Relaxed structures from a DFT study of these cases:
- a single Mo adatom on α-cristobalite SiO2(101) with 4.9 F per nm²
- a 2-atom Mo cluster on α-cristobalite SiO2(101) with 4.9 F per nm²
- a 3-atom Mo cluster on α-cristobalite SiO2(101) with 4.9 F per nm²
- a 4-atom Mo cluster on α-cristobalite SiO2(101) with 4.9 F per nm²
- a 5-atom Mo cluster on α-cristobalite SiO2(101) with 4.9 F per nm²
- a 6-atom Mo cluster on α-cristobalite SiO2(101) with 4.9 F per nm²

They can include metastable forms and reference structures, such as a clean host or a free molecule. Learned potentials proposed many of the starting structures, and made any amorphous part.

A slab (F8H8Mo3O56Si32, net moment 2 μB), relaxed in r2SCAN+rVV10 with the first 40 atoms held:
107
Lattice="12.8567 0 0 -2.0524 12.6918 0 0 0 26.7" pbc="T T F"
H 7.08 2.814 2
H 3.353 5.987 2
H -0.375 9.16 2
H 8.755 12.333 2
H 1.73 0.184 2.474
H 10.859 3.357 2.474
H 7.132 6.53 2.474
H 3.405 9.703 2.474
O 5.86 1.102 3.332
O 2.133 4.275 3.332
O 11.262 7.448 3.332
O 7.535 10.621 3.332
Si 6.589 2.542 3.355
Si 2.862 5.715 3.355
Si -0.866 8.888 3.355
Si 8.264 12.061 3.355
Si 2.254 0.294 3.843
O 9.267 0.518 3.774
Si 11.383 3.467 3.843
O 5.539 3.691 3.774
Si 7.656 6.64 3.843
O 1.812 6.864 3.774
Si 3.929 9.813 3.843
O 10.941 10.037 3.774
O 0 2.816 3.898
O 9.129 5.989 3.898
O 5.402 9.162 3.898
O 1.675 12.335 3.898
Si 5.232 0.017 4.345
O 2.383 1.84 4.29
Si 1.505 3.19 4.345
O 11.512 5.013 4.29
Si 10.634 6.363 4.345
O 7.785 8.186 4.29
Si 6.907 9.536 4.345
O 4.058 11.359 4.29
O 7.806 2.578 4.414
O 4.078 5.75 4.414
O 0.351 8.923 4.414
O 9.48 12.096 4.414
Si 9.103 1.721 4.846
Si 5.373 4.886 4.842
Si 1.654 8.062 4.842
Si 10.78 11.241 4.839
O 10.409 2.675 4.865
O 6.68 5.836 4.86
O 2.946 9.029 4.861
O -0.774 12.196 4.863
O 5.278 0.685 5.816
O 1.547 3.832 5.828
O 10.631 7.001 5.839
O 6.92 10.136 5.847
O 8.919 1.149 6.346
O 5.158 4.198 6.283
O 1.504 7.429 6.32
O 10.595 10.66 6.328
Si 4.683 0.493 7.296
Si 0.981 3.67 7.325
O 1.82 11.795 7.311
O 0.148 2.29 7.387
O 9.311 5.429 7.44
Si 10.098 6.836 7.357
Si 6.378 9.955 7.361
O 5.576 8.582 7.523
O 3.677 1.691 7.676
Si 5.787 4.483 7.745
O 0.011 4.907 7.681
O 5.375 11.197 7.677
Si 9.512 1.37 7.835
Si 2.136 7.712 7.785
O 9.134 8.054 7.785
Si -1.659 10.92 7.804
O 7.246 3.78 7.855
O 5.971 6.042 7.949
O -0.208 10.229 7.942
O 10.971 0.695 7.961
O 2.233 9.311 7.999
O 3.553 7.024 8.086
O -1.483 12.497 8.112
O 9.672 2.934 8.202
Si 12.487 1.093 8.325
Si 8.717 4.229 8.329
Si 1.32 10.596 8.251
O 5.883 0.503 8.38
O 2.183 3.696 8.404
O 11.344 6.885 8.388
O 7.618 10.098 8.398
Si 5.337 7.384 8.64
Si 5.164 12.375 8.738
Si 3.508 2.859 8.775
O 4.799 3.811 8.84
Si -0.186 6.073 8.775
Si 8.924 9.264 8.838
O 8.491 0.649 8.865
O 1.096 7.056 8.872
O 10.197 10.252 8.856
F 6.845 7.676 9.5
F 12.58 1.555 9.825
F 8.689 4.693 9.833
F 1.491 11.045 9.758
F 3.312 2.225 10.198
F -0.357 5.439 10.203
F 4.914 11.73 10.181
Mo 3.63 7.219 10.314
F 8.86 8.791 10.341
Mo 4.214 9.38 11.026
Mo 5.77 8.04 11.413

A slab (F8H8Mo3O56Si32, net moment 2 μB), relaxed in r2SCAN+rVV10 with the first 40 atoms held:
107
Lattice="12.8567 0 0 -2.0524 12.6918 0 0 0 26.7" pbc="T T F"
H 7.08 2.814 2
H 3.353 5.987 2
H -0.375 9.16 2
H 8.755 12.333 2
H 1.73 0.184 2.474
H 10.859 3.357 2.474
H 7.132 6.53 2.474
H 3.405 9.703 2.474
O 5.86 1.102 3.332
O 2.133 4.275 3.332
O 11.262 7.448 3.332
O 7.535 10.621 3.332
Si 6.589 2.542 3.355
Si 2.862 5.715 3.355
Si -0.866 8.888 3.355
Si 8.264 12.061 3.355
Si 2.254 0.294 3.843
O 9.267 0.518 3.774
Si 11.383 3.467 3.843
O 5.539 3.691 3.774
Si 7.656 6.64 3.843
O 1.812 6.864 3.774
Si 3.929 9.813 3.843
O 10.941 10.037 3.774
O 0 2.816 3.898
O 9.129 5.989 3.898
O 5.402 9.162 3.898
O 1.675 12.335 3.898
Si 5.232 0.017 4.345
O 2.383 1.84 4.29
Si 1.505 3.19 4.345
O 11.512 5.013 4.29
Si 10.634 6.363 4.345
O 7.785 8.186 4.29
Si 6.907 9.536 4.345
O 4.058 11.359 4.29
O 7.806 2.578 4.414
O 4.078 5.75 4.414
O 0.351 8.923 4.414
O 9.48 12.096 4.414
Si 9.105 1.72 4.844
Si 5.373 4.89 4.846
Si 1.649 8.064 4.847
Si 10.779 11.238 4.847
O 10.408 2.676 4.866
O 6.68 5.843 4.868
O 2.953 9.02 4.865
O -0.775 12.194 4.865
O 5.258 0.662 5.823
O 1.542 3.839 5.822
O 10.669 6.983 5.837
O 6.929 10.174 5.833
O 8.913 1.123 6.328
O 5.155 4.297 6.335
O 1.46 7.465 6.333
O 10.591 10.64 6.333
Si 4.758 0.358 7.325
Si 1.067 3.552 7.335
Si 10.167 6.69 7.341
O 5.729 8.398 7.305
Si 6.423 9.856 7.334
O 1.968 11.614 7.324
O 0.389 2.088 7.364
O 9.469 5.234 7.365
O 11.078 0.635 7.787
Si 9.582 1.234 7.797
O 3.721 1.5 7.789
O 7.305 3.783 7.778
Si 5.827 4.426 7.798
O -0.005 4.667 7.786
O 3.578 6.952 7.848
Si 2.104 7.609 7.811
O 9.103 7.818 7.778
O -0.151 10.116 7.85
Si -1.626 10.771 7.814
O 5.346 10.951 7.823
O 2.248 9.161 8.234
O 6.021 0.394 8.323
Si 12.565 0.974 8.302
O 9.678 2.776 8.267
O 2.334 3.647 8.328
Si 8.794 4.112 8.297
O 5.962 5.966 8.259
Si 5.08 7.311 8.297
Si 1.35 10.491 8.298
O -1.472 12.317 8.255
O 11.406 6.761 8.37
O 7.665 9.911 8.361
O 8.678 0.357 8.794
Si 3.562 2.728 8.822
Si -0.165 5.901 8.817
O 1.148 6.828 8.842
Si 8.952 9.054 8.806
O 10.269 9.977 8.83
Si 5.243 12.238 8.8
O 4.917 3.619 8.872
F 12.527 1.518 9.775
F 8.723 4.672 9.775
F 5.094 7.891 9.758
F 1.362 11.049 9.767
F 3.228 2.191 10.25
F -0.396 5.349 10.263
F 8.727 8.504 10.255
F 4.999 11.715 10.281
Mo 6.583 3.187 11.187
Mo 6.747 1.177 11.838
Mo 5.797 2.93 13.23

A slab (F8H8Mo3O56Si32, net moment 2 μB), relaxed in r2SCAN+rVV10 with the first 40 atoms held:
107
Lattice="12.8567 0 0 -2.0524 12.6918 0 0 0 26.7" pbc="T T F"
H 7.08 2.814 2
H 3.353 5.987 2
H -0.375 9.16 2
H 8.755 12.333 2
H 1.73 0.184 2.474
H 10.859 3.357 2.474
H 7.132 6.53 2.474
H 3.405 9.703 2.474
O 5.86 1.102 3.332
O 2.133 4.275 3.332
O 11.262 7.448 3.332
O 7.535 10.621 3.332
Si 6.589 2.542 3.355
Si 2.862 5.715 3.355
Si -0.866 8.888 3.355
Si 8.264 12.061 3.355
Si 2.254 0.294 3.843
O 9.267 0.518 3.774
Si 11.383 3.467 3.843
O 5.539 3.691 3.774
Si 7.656 6.64 3.843
O 1.812 6.864 3.774
Si 3.929 9.813 3.843
O 10.941 10.037 3.774
O 0 2.816 3.898
O 9.129 5.989 3.898
O 5.402 9.162 3.898
O 1.675 12.335 3.898
Si 5.232 0.017 4.345
O 2.383 1.84 4.29
Si 1.505 3.19 4.345
O 11.512 5.013 4.29
Si 10.634 6.363 4.345
O 7.785 8.186 4.29
Si 6.907 9.536 4.345
O 4.058 11.359 4.29
O 7.806 2.578 4.414
O 4.078 5.75 4.414
O 0.351 8.923 4.414
O 9.48 12.096 4.414
Si 9.102 1.717 4.848
Si 5.377 4.894 4.84
Si 1.649 8.065 4.846
Si 10.778 11.237 4.846
O 10.407 2.671 4.867
O 6.681 5.847 4.865
O 2.953 9.02 4.865
O -0.775 12.193 4.865
O 5.261 0.646 5.835
O 1.537 3.803 5.844
O 10.664 6.994 5.832
O 6.962 10.165 5.828
O 8.89 1.126 6.337
O 5.168 4.307 6.322
O 1.447 7.474 6.332
O 10.572 10.646 6.332
Si 4.684 0.373 7.316
O 0.163 2.13 7.308
Si 0.947 3.544 7.324
O 9.354 5.307 7.329
Si 10.101 6.74 7.322
O 5.577 8.527 7.314
Si 6.371 9.935 7.311
O 1.837 11.656 7.29
O 3.673 1.567 7.722
O -0.066 4.734 7.716
O 9.062 7.907 7.718
O 5.377 11.15 7.658
Si 9.479 1.288 7.833
Si 5.772 4.507 7.808
Si 2.046 7.647 7.825
Si -1.696 10.813 7.829
O 10.94 0.614 7.931
O 7.234 3.832 7.878
O 3.514 6.987 7.914
O -0.232 10.141 7.925
O 9.633 2.848 8.231
O 5.939 6.068 8.186
O 2.185 9.208 8.22
O -1.548 12.373 8.224
Si 12.454 1.005 8.314
Si 8.741 4.187 8.307
Si 5.024 7.385 8.304
Si 1.281 10.534 8.304
O 5.862 0.362 8.41
O 2.129 3.535 8.428
O 11.311 6.776 8.389
O 7.564 9.935 8.396
Si 3.5 2.771 8.776
O 4.733 3.793 8.807
Si -0.237 5.929 8.791
O 1.057 6.882 8.838
Si 8.877 9.096 8.797
O 10.164 10.059 8.841
Si 5.146 12.258 8.818
O 8.479 0.562 8.879
F 12.521 1.575 9.777
F 8.81 4.735 9.786
F 5.087 7.927 9.777
F 1.349 11.114 9.764
F 3.405 2.177 10.243
F -0.441 5.322 10.22
F 8.682 8.484 10.224
F 4.982 11.486 10.168
Mo 7.918 2.172 11.252
Mo 5.828 1.984 11.633
Mo 7.535 1.243 13.199

A slab (F8H8Mo3O56Si32), relaxed in r2SCAN+rVV10 with the first 40 atoms held:
107
Lattice="12.8567 0 0 -2.0524 12.6918 0 0 0 26.7" pbc="T T F"
H 7.08 2.814 2
H 3.353 5.987 2
H -0.375 9.16 2
H 8.755 12.333 2
H 1.73 0.184 2.474
H 10.859 3.357 2.474
H 7.132 6.53 2.474
H 3.405 9.703 2.474
O 5.86 1.102 3.332
O 2.133 4.275 3.332
O 11.262 7.448 3.332
O 7.535 10.621 3.332
Si 6.589 2.542 3.355
Si 2.862 5.715 3.355
Si -0.866 8.888 3.355
Si 8.264 12.061 3.355
Si 2.254 0.294 3.843
O 9.267 0.518 3.774
Si 11.383 3.467 3.843
O 5.539 3.691 3.774
Si 7.656 6.64 3.843
O 1.812 6.864 3.774
Si 3.929 9.813 3.843
O 10.941 10.037 3.774
O 0 2.816 3.898
O 9.129 5.989 3.898
O 5.402 9.162 3.898
O 1.675 12.335 3.898
Si 5.232 0.017 4.345
O 2.383 1.84 4.29
Si 1.505 3.19 4.345
O 11.512 5.013 4.29
Si 10.634 6.363 4.345
O 7.785 8.186 4.29
Si 6.907 9.536 4.345
O 4.058 11.359 4.29
O 7.806 2.578 4.414
O 4.078 5.75 4.414
O 0.351 8.923 4.414
O 9.48 12.096 4.414
Si 9.1 1.718 4.839
Si 5.376 4.892 4.848
Si 1.649 8.065 4.848
Si 10.776 11.237 4.845
O 10.401 2.676 4.865
O 6.679 5.849 4.865
O 2.954 9.021 4.866
O -0.769 12.181 4.862
O 5.272 0.651 5.832
O 1.545 3.828 5.825
O 10.682 7.002 5.83
O 6.954 10.181 5.827
O 8.868 1.121 6.322
O 5.194 4.309 6.343
O 1.466 7.489 6.344
O 10.582 10.607 6.322
Si 1.02 3.588 7.338
Si 10.174 6.789 7.342
Si 6.436 9.947 7.33
Si 4.785 0.451 7.353
O 0.296 2.178 7.446
O 9.371 5.393 7.402
O 5.685 8.526 7.382
O 2.013 11.704 7.463
O 11.108 0.657 7.651
Si 9.662 1.317 7.718
O 0.003 4.794 7.708
O 9.187 8.009 7.739
O 5.417 11.13 7.745
O 3.757 1.615 7.762
Si 5.831 4.491 7.82
Si 2.1 7.661 7.823
O -0.147 10.174 7.835
Si -1.592 10.902 7.758
O 7.301 3.826 7.877
O 3.575 7.007 7.876
O 9.726 2.881 8.115
O -1.414 12.443 8.083
O 5.988 6.054 8.204
O 2.251 9.219 8.227
O 6.072 0.551 8.344
Si 8.81 4.186 8.302
Si 5.075 7.37 8.323
Si 1.34 10.539 8.339
O 2.283 3.712 8.351
O 11.395 6.834 8.39
O 7.67 10.022 8.373
Si 12.516 1.056 8.508
Si 3.546 2.832 8.804
Si -0.165 5.962 8.797
Si 8.989 9.205 8.788
Si 5.291 12.363 8.766
O 8.725 0.544 8.852
O 4.868 3.75 8.876
O 1.133 6.912 8.87
O 10.276 10.201 8.886
F 8.856 4.62 9.813
F 5.101 7.888 9.808
F 1.284 11.009 9.841
F 3.288 2.24 10.234
F -0.4 5.349 10.221
F 8.802 8.651 10.247
F 5.11 11.839 10.24
Mo 10.245 0.328 10.815
Mo 9.988 11.79 10.901
Mo 12.305 1.418 10.955
F 0.18 2.6 12.252

A slab (F8H8Mo3O56Si32, net moment 2 μB), relaxed in PBEsol with the first 40 atoms held:
107
Lattice="12.8567 0 0 -2.0524 12.6918 0 0 0 26.7" pbc="T T F"
H 7.08 2.814 2
H 3.353 5.987 2
H -0.375 9.16 2
H 8.755 12.333 2
H 1.73 0.184 2.474
H 10.859 3.357 2.474
H 7.132 6.53 2.474
H 3.405 9.703 2.474
O 5.86 1.102 3.332
O 2.133 4.275 3.332
O 11.262 7.448 3.332
O 7.535 10.621 3.332
Si 6.589 2.542 3.355
Si 2.862 5.715 3.355
Si -0.866 8.888 3.355
Si 8.264 12.061 3.355
Si 2.254 0.294 3.843
O 9.267 0.518 3.774
Si 11.383 3.467 3.843
O 5.539 3.691 3.774
Si 7.656 6.64 3.843
O 1.812 6.864 3.774
Si 3.929 9.813 3.843
O 10.941 10.037 3.774
O 0 2.816 3.898
O 9.129 5.989 3.898
O 5.402 9.162 3.898
O 1.675 12.335 3.898
Si 5.232 0.017 4.345
O 2.383 1.84 4.29
Si 1.505 3.19 4.345
O 11.512 5.013 4.29
Si 10.634 6.363 4.345
O 7.785 8.186 4.29
Si 6.907 9.536 4.345
O 4.058 11.359 4.29
O 7.806 2.578 4.414
O 4.078 5.75 4.414
O 0.351 8.923 4.414
O 9.48 12.096 4.414
Si 9.106 1.72 4.86
O 10.415 2.675 4.882
Si 5.377 4.887 4.857
O 6.688 5.841 4.878
Si 1.655 8.061 4.853
O 2.953 9.028 4.879
Si 10.783 11.24 4.85
O -0.768 12.197 4.881
O 5.285 0.677 5.829
O 1.546 3.82 5.843
O 10.636 6.993 5.851
O 6.924 10.112 5.866
O 5.167 4.238 6.324
O 1.485 7.426 6.337
O 10.589 10.661 6.348
O 8.918 1.147 6.368
Si 4.7 0.486 7.321
O 1.817 11.793 7.344
O 0.154 2.278 7.435
Si 0.994 3.658 7.354
Si 10.116 6.824 7.379
Si 6.393 9.933 7.392
O 9.343 5.405 7.48
O 5.585 8.562 7.582
O 3.695 1.694 7.697
O 0.019 4.9 7.712
O 5.387 11.184 7.693
Si 5.804 4.504 7.797
Si 2.146 7.704 7.8
O 9.128 8.032 7.806
Si -1.65 10.912 7.828
Si 9.517 1.354 7.865
O 7.261 3.775 7.889
O 10.979 0.664 7.984
O 2.262 9.309 8.008
O -0.201 10.2 7.953
O 6.018 6.057 8.073
O 3.558 6.974 8.073
O -1.459 12.488 8.161
O 9.694 2.917 8.256
Si 1.326 10.583 8.283
O 5.897 0.493 8.416
Si 12.491 1.077 8.376
O 2.201 3.701 8.437
Si 8.734 4.216 8.382
O 11.369 6.904 8.412
O 7.632 10.082 8.441
Si 5.291 7.39 8.72
Si 3.527 2.854 8.814
Si -0.173 6.066 8.814
Si 5.176 12.348 8.78
O 8.505 0.632 8.912
O 4.82 3.812 8.893
O 1.124 7.046 8.923
Si 8.943 9.24 8.875
O 10.216 10.237 8.897
F 6.723 7.719 9.724
F 1.481 11.012 9.806
F 12.564 1.53 9.889
F 8.705 4.676 9.896
F 3.322 2.215 10.242
F 4.926 11.692 10.222
F -0.36 5.442 10.253
Mo 3.516 7.21 10.311
F 8.896 8.736 10.373
Mo 4.071 9.291 11.137
Mo 5.543 7.888 11.554

A slab (F8H8Mo3O56Si32, net moment 2 μB), relaxed in rev-vdW-DF2 with the first 40 atoms held:
107
Lattice="12.8567 0 0 -2.0524 12.6918 0 0 0 26.7" pbc="T T F"
H 7.08 2.814 2
H 3.353 5.987 2
H -0.375 9.16 2
H 8.755 12.333 2
H 1.73 0.184 2.474
H 10.859 3.357 2.474
H 7.132 6.53 2.474
H 3.405 9.703 2.474
O 5.86 1.102 3.332
O 2.133 4.275 3.332
O 11.262 7.448 3.332
O 7.535 10.621 3.332
Si 6.589 2.542 3.355
Si 2.862 5.715 3.355
Si -0.866 8.888 3.355
Si 8.264 12.061 3.355
Si 2.254 0.294 3.843
O 9.267 0.518 3.774
Si 11.383 3.467 3.843
O 5.539 3.691 3.774
Si 7.656 6.64 3.843
O 1.812 6.864 3.774
Si 3.929 9.813 3.843
O 10.941 10.037 3.774
O 0 2.816 3.898
O 9.129 5.989 3.898
O 5.402 9.162 3.898
O 1.675 12.335 3.898
Si 5.232 0.017 4.345
O 2.383 1.84 4.29
Si 1.505 3.19 4.345
O 11.512 5.013 4.29
Si 10.634 6.363 4.345
O 7.785 8.186 4.29
Si 6.907 9.536 4.345
O 4.058 11.359 4.29
O 7.806 2.578 4.414
O 4.078 5.75 4.414
O 0.351 8.923 4.414
O 9.48 12.096 4.414
Si 9.105 1.717 4.866
O 10.416 2.676 4.892
Si 5.374 4.884 4.862
O 6.689 5.839 4.887
Si 1.654 8.059 4.859
O 2.955 9.028 4.888
Si 10.781 11.238 4.855
O -0.766 12.197 4.89
O 5.284 0.69 5.829
O 1.55 3.837 5.84
O 10.636 7.006 5.851
O 6.922 10.119 5.869
O 5.15 4.207 6.318
O 1.48 7.415 6.341
O 10.578 10.643 6.348
O 8.911 1.129 6.37
Si 4.689 0.473 7.317
Si 0.975 3.652 7.342
O 1.842 11.753 7.315
O 0.156 2.252 7.387
O 9.309 5.39 7.427
Si 10.085 6.816 7.369
Si 6.379 9.93 7.394
O 5.576 8.546 7.573
O 3.654 1.66 7.703
O -0.024 4.877 7.706
O 5.359 11.173 7.702
Si 5.796 4.46 7.792
Si 2.133 7.667 7.814
O 9.092 8.024 7.803
Si -1.643 10.885 7.825
Si 9.522 1.334 7.867
O 7.254 3.725 7.883
O -0.191 10.166 7.928
O 10.985 0.637 7.979
O 6.027 6.018 8.05
O 3.54 6.927 8.098
O 2.275 9.272 8.052
O 9.705 2.905 8.245
O -1.442 12.465 8.155
Si 1.336 10.558 8.273
O 5.883 0.498 8.423
Si 12.504 1.059 8.353
O 2.173 3.689 8.443
Si 8.729 4.199 8.355
O 11.319 6.874 8.432
O 7.615 10.084 8.454
Si 5.31 7.354 8.704
Si 3.496 2.83 8.819
Si -0.212 6.042 8.819
Si 5.16 12.345 8.79
O 8.502 0.619 8.917
O 4.803 3.778 8.892
O 1.083 7.024 8.919
Si 8.928 9.233 8.882
O 10.219 10.215 8.896
F 6.759 7.691 9.683
F 1.466 11.03 9.792
F 12.588 1.544 9.862
F 8.703 4.693 9.865
F 4.911 11.688 10.236
F 3.289 2.19 10.253
F -0.389 5.4 10.258
Mo 3.582 7.142 10.365
F 8.896 8.735 10.388
Mo 4.106 9.226 11.252
Mo 5.63 7.845 11.583

A slab (F8H8Mo3O56Si32, net moment 2 μB), relaxed in PBEsol with the first 40 atoms held:
107
Lattice="12.8567 0 0 -2.0524 12.6918 0 0 0 26.7" pbc="T T F"
H 7.08 2.814 2
H 3.353 5.987 2
H -0.375 9.16 2
H 8.755 12.333 2
H 1.73 0.184 2.474
H 10.859 3.357 2.474
H 7.132 6.53 2.474
H 3.405 9.703 2.474
O 5.86 1.102 3.332
O 2.133 4.275 3.332
O 11.262 7.448 3.332
O 7.535 10.621 3.332
Si 6.589 2.542 3.355
Si 2.862 5.715 3.355
Si -0.866 8.888 3.355
Si 8.264 12.061 3.355
Si 2.254 0.294 3.843
O 9.267 0.518 3.774
Si 11.383 3.467 3.843
O 5.539 3.691 3.774
Si 7.656 6.64 3.843
O 1.812 6.864 3.774
Si 3.929 9.813 3.843
O 10.941 10.037 3.774
O 0 2.816 3.898
O 9.129 5.989 3.898
O 5.402 9.162 3.898
O 1.675 12.335 3.898
Si 5.232 0.017 4.345
O 2.383 1.84 4.29
Si 1.505 3.19 4.345
O 11.512 5.013 4.29
Si 10.634 6.363 4.345
O 7.785 8.186 4.29
Si 6.907 9.536 4.345
O 4.058 11.359 4.29
O 7.806 2.578 4.414
O 4.078 5.75 4.414
O 0.351 8.923 4.414
O 9.48 12.096 4.414
Si 9.107 1.718 4.857
O 10.414 2.677 4.883
Si 5.376 4.889 4.859
O 6.687 5.844 4.885
Si 1.653 8.063 4.859
O 2.959 9.022 4.882
Si 10.782 11.237 4.859
O -0.769 12.196 4.882
O 5.26 0.654 5.836
O 1.54 3.833 5.834
O 10.666 6.976 5.849
O 6.928 10.169 5.844
O 8.914 1.127 6.352
O 5.156 4.303 6.36
O 1.461 7.472 6.357
O 10.591 10.646 6.357
Si 4.765 0.368 7.351
O 0.399 2.098 7.423
Si 1.076 3.565 7.361
O 9.472 5.246 7.425
Si 10.172 6.704 7.368
O 5.724 8.418 7.363
Si 6.425 9.879 7.359
O 1.966 11.624 7.377
O 11.09 0.63 7.812
Si 9.591 1.241 7.826
O 3.721 1.524 7.797
O 7.314 3.779 7.804
Si 5.835 4.438 7.829
O -0.002 4.687 7.806
Si 2.109 7.621 7.841
O 9.102 7.84 7.794
Si -1.619 10.779 7.844
O 5.348 10.99 7.834
O 3.582 6.947 7.879
O -0.146 10.104 7.88
O 9.704 2.786 8.306
O 5.982 5.979 8.3
O 2.271 9.173 8.275
O -1.449 12.325 8.297
O 6.027 0.43 8.361
Si 12.57 0.978 8.359
O 2.352 3.686 8.353
Si 8.797 4.114 8.354
O 11.416 6.795 8.4
Si 5.08 7.319 8.354
O 7.672 9.946 8.391
Si 1.349 10.496 8.353
O 8.697 0.37 8.849
Si 8.954 9.071 8.839
Si 5.247 12.26 8.849
Si 3.569 2.742 8.85
O 4.937 3.628 8.925
Si -0.16 5.916 8.851
O 1.158 6.846 8.893
O 10.276 9.994 8.879
F 12.513 1.5 9.847
F 8.712 4.649 9.85
F 5.081 7.878 9.831
F 1.347 11.033 9.838
F 3.227 2.2 10.284
F -0.403 5.361 10.304
F 8.716 8.515 10.293
F 4.999 11.68 10.32
Mo 6.591 3.123 11.207
Mo 6.78 1.135 11.894
Mo 5.845 2.848 13.239

A slab (F8H8Mo3O56Si32, net moment 2 μB), relaxed in rev-vdW-DF2 with the first 40 atoms held:
107
Lattice="12.8567 0 0 -2.0524 12.6918 0 0 0 26.7" pbc="T T F"
H 7.08 2.814 2
H 3.353 5.987 2
H -0.375 9.16 2
H 8.755 12.333 2
H 1.73 0.184 2.474
H 10.859 3.357 2.474
H 7.132 6.53 2.474
H 3.405 9.703 2.474
O 5.86 1.102 3.332
O 2.133 4.275 3.332
O 11.262 7.448 3.332
O 7.535 10.621 3.332
Si 6.589 2.542 3.355
Si 2.862 5.715 3.355
Si -0.866 8.888 3.355
Si 8.264 12.061 3.355
Si 2.254 0.294 3.843
O 9.267 0.518 3.774
Si 11.383 3.467 3.843
O 5.539 3.691 3.774
Si 7.656 6.64 3.843
O 1.812 6.864 3.774
Si 3.929 9.813 3.843
O 10.941 10.037 3.774
O 0 2.816 3.898
O 9.129 5.989 3.898
O 5.402 9.162 3.898
O 1.675 12.335 3.898
Si 5.232 0.017 4.345
O 2.383 1.84 4.29
Si 1.505 3.19 4.345
O 11.512 5.013 4.29
Si 10.634 6.363 4.345
O 7.785 8.186 4.29
Si 6.907 9.536 4.345
O 4.058 11.359 4.29
O 7.806 2.578 4.414
O 4.078 5.75 4.414
O 0.351 8.923 4.414
O 9.48 12.096 4.414
Si 9.105 1.715 4.864
O 10.415 2.676 4.893
Si 5.375 4.886 4.865
O 6.688 5.844 4.894
Si 1.651 8.06 4.865
O 2.961 9.021 4.892
Si 10.78 11.234 4.866
O -0.767 12.195 4.892
O 5.263 0.663 5.838
O 1.536 3.842 5.835
O 10.669 6.996 5.846
O 6.933 10.178 5.844
O 8.899 1.11 6.355
O 5.148 4.284 6.36
O 1.449 7.454 6.359
O 10.58 10.629 6.36
Si 4.741 0.365 7.345
O 5.705 8.403 7.332
Si 6.402 9.872 7.349
O 1.956 11.606 7.344
O 0.36 2.083 7.381
Si 1.039 3.557 7.352
O 9.449 5.234 7.363
Si 10.145 6.702 7.353
O 11.065 0.59 7.829
Si 9.571 1.224 7.835
O 3.679 1.512 7.784
O 7.303 3.745 7.822
Si 5.824 4.413 7.835
O -0.049 4.677 7.792
Si 2.098 7.596 7.848
O 9.061 7.832 7.78
O 5.312 10.983 7.808
O 3.572 6.915 7.886
O -0.155 10.079 7.887
Si -1.63 10.758 7.851
Si 12.556 0.963 8.345
O 9.708 2.777 8.298
Si 8.8 4.111 8.329
O 5.986 5.962 8.295
Si 5.078 7.302 8.34
O 2.271 9.154 8.274
Si 1.349 10.482 8.34
O -1.454 12.311 8.294
O 5.987 0.428 8.383
O 2.299 3.667 8.372
O 11.374 6.784 8.41
O 7.635 9.939 8.405
Si 3.533 2.729 8.849
Si 8.921 9.057 8.841
Si 5.21 12.238 8.844
O 8.646 0.379 8.859
O 4.9 3.616 8.918
Si -0.197 5.901 8.853
O 1.13 6.825 8.893
O 10.252 9.976 8.882
F 12.515 1.516 9.829
F 8.746 4.689 9.814
F 5.09 7.885 9.815
F 1.36 11.047 9.822
F 3.213 2.164 10.285
F -0.438 5.329 10.305
F 8.686 8.482 10.294
F 4.965 11.655 10.313
Mo 6.572 3.184 11.389
Mo 6.762 1.184 12.076
Mo 5.79 2.9 13.418
